Relaxed structures: In0.5Ga0.5P/In0.0625Al0.25Ga0.6875P on GaAs(001)

Each layer is strained to the substrate's lattice, and an alloy is one quasirandom cell.

A superlattice of the two layers (Al5Ga29In14P48), relaxed in r2SCAN:
96
Lattice="7.9917 0 0 0 7.9917 0 0 0 32.8966" pbc="T T T"
Ga 4.008 4.011 0.652
Ga 7.972 4.014 0.693
Ga 4.014 7.971 0.664
In 7.971 7.977 0.713
P 2.006 3.998 1.937
P 2.121 0.003 2.049
P 5.977 4.076 2.015
P 5.867 7.898 2.129
In 2.049 2.04 3.522
In 5.951 2.029 3.519
Ga 5.945 5.949 3.476
In 2.037 5.958 3.518
P 7.87 5.989 4.843
P 0.004 1.992 4.977
P 4.113 5.884 4.975
P 4.001 2.11 5.111
In 7.955 4.033 6.44
In 7.946 7.944 6.443
In 4.034 7.953 6.446
Ga 4.04 4.039 6.453
P 2.108 4.106 7.806
P 5.888 4.001 7.924
P 1.997 7.879 7.918
P 5.987 0.005 8.036
In 2.04 2.03 9.271
Ga 5.951 2.035 9.29
Ga 2.042 5.957 9.262
Ga 5.958 5.966 9.274
P 0.003 5.891 10.508
P 7.885 2.105 10.621
P 4.003 5.991 10.647
P 4.104 1.993 10.76
Ga 4.031 4.03 12.013
Ga 7.954 4.039 11.954
Ga 4.04 7.95 12.032
In 7.959 7.956 11.975
P 1.972 4.003 13.221
P 2.089 0 13.346
P 6.02 4.109 13.35
P 5.915 7.873 13.475
In 1.987 2.045 14.808
In 6.005 2.036 14.814
Ga 5.998 5.945 14.849
In 1.985 5.952 14.816
P 4.082 5.87 16.227
P 3.994 2.118 16.308
P 7.899 5.988 16.293
P 0.001 1.997 16.375
In 4.01 7.97 17.631
Al 7.972 7.973 17.647
Ga 4.013 4.014 17.675
Ga 7.975 4.01 17.651
P 1.992 4.018 18.968
P 6 4 19.003
P 1.903 7.972 19.028
P 6.085 7.989 19.064
Ga 1.981 2.013 20.296
Ga 6.01 2.013 20.331
Ga 1.98 5.981 20.33
Ga 6.01 5.98 20.34
P 0.007 2.009 21.644
P 3.989 1.999 21.618
P 3.993 5.995 21.634
P 0.002 5.985 21.661
Al 3.992 0.005 22.947
Ga 0.003 3.992 22.944
Ga 3.993 3.993 22.939
Al 0.004 0.005 22.953
P 1.986 3.997 24.249
P 6.006 3.995 24.242
P 1.998 0.002 24.266
P 5.995 0.004 24.258
Ga 1.982 2.016 25.567
Ga 6.01 2.014 25.566
Al 1.982 5.981 25.567
Ga 6.011 5.98 25.566
P 3.996 2.082 26.829
P 3.995 5.908 26.827
P 0.001 1.997 26.918
P 0.003 5.997 26.92
Ga 0.001 3.993 28.237
Ga 3.996 3.994 28.205
Al 0 0.003 28.256
In 3.992 0.001 28.255
P 2.015 3.989 29.546
P 5.977 3.992 29.534
P 1.898 0.009 29.669
P 6.091 0.003 29.656
Ga 1.995 2.036 30.936
Ga 5.996 2.035 30.904
Ga 1.994 5.958 30.9
Ga 5.998 5.957 30.892
P 4.016 1.999 32.244
P 7.972 2.105 32.218
P 7.988 5.888 32.183
P 3.999 5.99 32.209
